Relaxed structures: I41/amd Sn(100) on Fd-3m LaMg2(110)

6 cells of Sn(100) on 2 of LaMg2(110), with [001] along [1-10]; the film is strained by +0.1% and −2.8% in the plane and +1.1% along its normal. The learned potential PET-MAD placed the film on the substrate, for up to three pairs of terminations. DFT then relaxed up to 6 Å on each side of the interface, with the rest of the substrate held and the rest of the film rigid, and the same atoms of each slab alone.

The interface (La16Mg32Sn48), relaxed in r2SCAN+rVV10:
96
Lattice="6.1934 0 0 0 17.5177 0 0 0 35.84" pbc="T T F"
Mg 6.19 3.425 6.896
Mg 3.099 7.51 6.893
Mg 6.19 12.184 6.896
Mg 3.099 16.269 6.893
Mg 1.542 1.086 8.342
Mg 4.64 1.092 8.347
Mg 1.542 9.845 8.342
Mg 4.64 9.851 8.347
La 3.087 4.386 8.376
La 0.006 6.554 8.375
La 3.087 13.145 8.376
La 0.006 15.313 8.375
Mg 0 3.299 9.892
Mg 3.097 7.641 9.888
Mg 0 12.057 9.892
Mg 3.097 16.4 9.888
La 3.098 2.196 11.398
Mg 1.55 5.472 11.422
Mg 4.645 5.475 11.422
La 6.188 8.752 11.403
La 3.098 10.955 11.398
Mg 1.55 14.23 11.422
Mg 4.645 14.234 11.422
La 6.188 17.511 11.403
Mg 0.002 3.252 12.972
Mg 3.097 7.696 12.971
Mg 6.192 12.01 12.97
Mg 3.092 16.456 12.969
La 3.102 4.371 14.474
La 0.007 6.576 14.472
La 3.091 13.126 14.47
La 6.185 15.339 14.468
Mg 1.548 1.096 14.562
Mg 4.644 1.097 14.568
Mg 1.549 9.851 14.567
Mg 4.645 9.851 14.562
Mg 0.008 3.258 16.028
Mg 3.105 7.689 16.028
Mg 6.186 12.016 16.022
Mg 3.088 16.448 16.022
Mg 1.579 5.461 17.468
Mg 4.675 5.484 17.467
Mg 1.518 14.245 17.458
Mg 4.614 14.218 17.46
La 3.114 2.292 17.879
La 0.018 8.652 17.878
La 3.083 11.052 17.865
La 6.178 17.411 17.864
Sn 0.011 3.281 18.964
Sn 3.109 7.662 18.965
Sn 6.189 12.039 18.957
Sn 3.089 16.423 18.957
Sn 2.941 13.627 20.14
Sn 6.041 14.834 20.14
Sn 3.246 4.866 20.161
Sn 0.148 6.077 20.16
Sn 1.548 1.081 20.586
Sn 4.648 1.09 20.576
Sn 1.554 9.852 20.575
Sn 4.647 9.861 20.585
Sn 1.203 5.475 22.913
Sn 4.299 5.463 22.915
Sn 2.009 14.211 22.927
Sn 5.106 14.243 22.924
Sn 1.779 2.583 23.196
Sn 4.898 2.583 23.174
Sn 1.807 8.353 23.17
Sn 4.881 8.354 23.194
Sn 1.329 11.345 23.168
Sn 4.449 11.358 23.183
Sn 1.349 17.096 23.182
Sn 4.422 17.108 23.166
Sn 2.786 2.547 26.078
Sn 5.883 2.547 26.078
Sn 0.399 5.471 26.078
Sn 3.495 5.471 26.078
Sn 2.786 8.386 26.078
Sn 5.883 8.386 26.078
Sn 0.399 11.31 26.078
Sn 3.495 11.31 26.078
Sn 2.786 14.226 26.078
Sn 5.883 14.226 26.078
Sn 0.399 17.15 26.078
Sn 3.495 17.15 26.078
Sn 1.975 2.555 28.979
Sn 5.072 2.555 28.979
Sn 1.19 5.472 28.98
Sn 4.287 5.472 28.98
Sn 1.975 8.394 28.979
Sn 5.072 8.394 28.979
Sn 1.19 11.311 28.98
Sn 4.287 11.311 28.98
Sn 1.975 14.233 28.979
Sn 5.072 14.233 28.979
Sn 1.19 17.15 28.98
Sn 4.287 17.15 28.98

The strained slab of I41/amd Sn(100) alone (Sn48), relaxed in r2SCAN+rVV10:
48
Lattice="6.1934 0 0 0 17.5177 0 0 0 22.4" pbc="T T F"
Sn 2.9 2.552 6.832
Sn 5.997 2.551 6.833
Sn 2.893 8.39 6.828
Sn 5.99 8.39 6.829
Sn 2.903 14.229 6.833
Sn 6 14.229 6.834
Sn 0.09 5.471 6.93
Sn 3.186 5.471 6.932
Sn 0.087 11.309 6.933
Sn 3.184 11.309 6.932
Sn 0.088 17.149 6.931
Sn 3.185 17.149 6.931
Sn 1.908 2.551 9.667
Sn 5.005 2.552 9.668
Sn 1.322 5.471 9.697
Sn 4.419 5.471 9.699
Sn 1.913 8.39 9.666
Sn 5.009 8.39 9.667
Sn 1.324 11.309 9.7
Sn 4.42 11.309 9.699
Sn 1.907 14.229 9.666
Sn 5.003 14.229 9.667
Sn 1.324 17.149 9.698
Sn 4.421 17.149 9.698
Sn 2.791 2.547 12.653
Sn 5.888 2.547 12.653
Sn 0.404 5.472 12.653
Sn 3.501 5.472 12.653
Sn 2.791 8.387 12.653
Sn 5.888 8.387 12.653
Sn 0.404 11.311 12.653
Sn 3.501 11.311 12.653
Sn 2.791 14.226 12.653
Sn 5.888 14.226 12.653
Sn 0.404 17.15 12.653
Sn 3.501 17.15 12.653
Sn 1.98 2.555 15.554
Sn 5.077 2.555 15.554
Sn 1.195 5.472 15.555
Sn 4.292 5.472 15.555
Sn 1.98 8.394 15.554
Sn 5.077 8.394 15.554
Sn 1.195 11.312 15.555
Sn 4.292 11.312 15.555
Sn 1.98 14.234 15.554
Sn 5.077 14.234 15.554
Sn 1.195 17.151 15.555
Sn 4.292 17.151 15.555

The interface (La16Mg32Sn48), relaxed in r2SCAN+rVV10:
96
Lattice="6.1934 0 0 0 17.5177 0 0 0 35.84" pbc="T T F"
Mg 6.191 3.549 6.782
Mg 6.191 12.308 6.782
Mg 1.536 1.199 8.22
Mg 4.644 1.201 8.222
La 3.091 4.404 8.243
Mg 1.536 9.957 8.22
Mg 4.644 9.96 8.222
La 3.091 13.163 8.243
La 0.004 6.64 8.331
La 0.004 15.399 8.331
Mg 3.097 7.663 9.618
Mg 3.097 16.422 9.618
Mg 6.192 3.361 9.751
Mg 6.192 12.12 9.751
La 3.092 2.219 11.243
La 6.19 8.706 11.153
La 3.092 10.977 11.243
La 6.19 17.465 11.153
Mg 1.558 5.491 11.265
Mg 4.638 5.498 11.264
Mg 1.558 14.25 11.265
Mg 4.638 14.257 11.264
Mg 0 3.285 12.769
Mg 3.097 7.664 12.769
Mg 0 12.043 12.769
Mg 3.097 16.423 12.769
Mg 1.551 1.07 14.328
Mg 4.661 1.065 14.323
La 3.11 4.412 14.326
La 0.002 6.522 14.344
Mg 1.528 9.823 14.323
Mg 4.638 9.83 14.328
La 3.08 13.171 14.326
La 6.189 15.282 14.343
Mg 0.026 3.248 15.791
Mg 3.089 7.666 15.812
Mg 6.16 12.008 15.79
Mg 3.098 16.425 15.813
Mg 1.592 5.44 17.44
Mg 4.671 5.464 17.438
Mg 1.514 14.223 17.437
Mg 4.592 14.2 17.439
La 3.157 2.298 17.466
La 3.026 11.059 17.466
La 6.169 8.591 17.641
La 0.014 17.35 17.641
Mg 3.066 7.975 18.648
Sn 0.05 3.193 18.661
Sn 6.13 11.951 18.66
Mg 3.116 16.733 18.651
Sn 3.553 4.159 20.131
Sn 2.618 12.915 20.133
Sn 4.822 1.003 20.32
Sn 1.686 1.265 20.281
Sn 1.359 9.761 20.321
Sn 4.495 10.023 20.281
Sn 1.546 6.365 20.429
Sn 4.95 6.777 20.355
Sn 4.631 15.116 20.431
Sn 1.227 15.535 20.354
Sn 4.125 4.163 23.094
Sn 2.048 12.923 23.094
Sn 1.73 1.315 23.198
Sn 4.831 1.279 23.21
Sn 0.983 4.215 23.222
Sn 1.347 10.037 23.212
Sn 4.447 10.073 23.198
Sn 5.189 12.975 23.219
Sn 1.812 7.112 23.289
Sn 4.858 7.117 23.259
Sn 1.317 15.876 23.258
Sn 4.363 15.872 23.291
Sn 2.733 1.233 26.189
Sn 5.83 1.233 26.189
Sn 0.346 4.158 26.189
Sn 3.443 4.158 26.189
Sn 2.733 7.073 26.189
Sn 5.83 7.073 26.189
Sn 0.346 9.997 26.189
Sn 3.443 9.997 26.189
Sn 2.733 12.912 26.189
Sn 5.83 12.912 26.189
Sn 0.346 15.836 26.189
Sn 3.443 15.836 26.189
Sn 1.922 1.241 29.089
Sn 5.019 1.241 29.089
Sn 1.137 4.158 29.09
Sn 4.234 4.158 29.09
Sn 1.922 7.08 29.089
Sn 5.019 7.08 29.089
Sn 1.137 9.997 29.09
Sn 4.234 9.997 29.09
Sn 1.922 12.92 29.089
Sn 5.019 12.92 29.089
Sn 1.137 15.837 29.09
Sn 4.234 15.837 29.09

The interface (La16Mg32Sn48), relaxed in r2SCAN+rVV10:
96
Lattice="6.1934 0 0 0 17.5177 0 0 0 34.56" pbc="T T F"
Mg 1.547 5.476 6.926
Mg 4.639 5.47 6.924
Mg 1.547 14.235 6.926
Mg 4.639 14.229 6.924
La 3.1 2.269 7.029
La 6.189 8.668 7.034
La 3.1 11.028 7.029
La 6.189 17.427 7.034
Mg 0.001 3.209 8.252
Mg 3.098 7.732 8.257
Mg 0.001 11.968 8.252
Mg 3.098 16.491 8.257
La 3.093 4.299 9.772
La 6.19 6.649 9.767
La 3.093 13.058 9.772
La 6.19 15.408 9.767
Mg 1.549 1.097 9.889
Mg 4.648 1.092 9.89
Mg 1.549 9.856 9.889
Mg 4.648 9.851 9.89
Mg 0 3.285 11.358
Mg 3.097 7.664 11.358
Mg 0 12.043 11.358
Mg 3.097 16.423 11.358
La 6.191 0.055 12.934
La 3.1 2.138 12.935
Mg 1.549 5.477 12.925
Mg 4.646 5.474 12.925
La 0.003 8.813 12.936
La 3.095 10.896 12.933
Mg 1.547 14.233 12.922
Mg 4.644 14.236 12.922
Mg 0.008 3.287 14.353
Mg 3.106 7.666 14.353
Mg 6.186 12.045 14.353
Mg 3.088 16.425 14.353
Mg 4.644 1.098 16.028
Mg 1.551 9.859 16.029
Mg 1.547 1.097 16.099
Mg 4.646 9.858 16.099
La 3.094 12.978 16.146
La 6.187 15.495 16.14
La 3.101 4.213 16.156
La 0.007 6.742 16.15
Mg 6.168 3.614 17.123
Mg 3.075 7.344 17.124
Mg 0.026 12.371 17.123
Mg 3.119 16.105 17.124
Sn 1.961 11.243 18.943
Sn 5.063 17.236 18.935
Sn 4.257 2.485 18.962
Sn 1.704 5.478 18.983
Sn 4.801 5.484 18.982
Sn 1.157 8.476 18.955
Sn 1.405 14.241 18.973
Sn 4.503 14.238 18.975
Sn 1.339 2.506 19.257
Sn 4.432 8.454 19.262
Sn 4.883 11.271 19.282
Sn 1.792 17.206 19.289
Sn 3.483 2.583 21.944
Sn 2.623 5.471 21.92
Sn 5.719 5.478 21.92
Sn 0.384 8.367 21.942
Sn 2.758 11.339 21.938
Sn 0.519 14.24 21.916
Sn 3.616 14.228 21.916
Sn 5.857 17.128 21.936
Sn 0.344 2.563 22.069
Sn 3.437 8.388 22.072
Sn 5.906 11.322 22.08
Sn 2.814 17.146 22.084
Sn 1.218 2.557 24.948
Sn 4.314 2.557 24.948
Sn 1.927 5.481 24.948
Sn 5.024 5.481 24.948
Sn 1.218 8.396 24.948
Sn 4.314 8.396 24.948
Sn 1.927 11.32 24.948
Sn 5.024 11.32 24.948
Sn 1.218 14.235 24.948
Sn 4.314 14.235 24.948
Sn 1.927 17.159 24.948
Sn 5.024 17.159 24.948
Sn 0.407 2.564 27.848
Sn 3.504 2.564 27.848
Sn 2.719 5.481 27.849
Sn 5.815 5.481 27.849
Sn 0.407 8.403 27.848
Sn 3.504 8.403 27.848
Sn 2.719 11.321 27.849
Sn 5.815 11.321 27.849
Sn 0.407 14.243 27.848
Sn 3.504 14.243 27.848
Sn 2.719 17.16 27.849
Sn 5.815 17.16 27.849
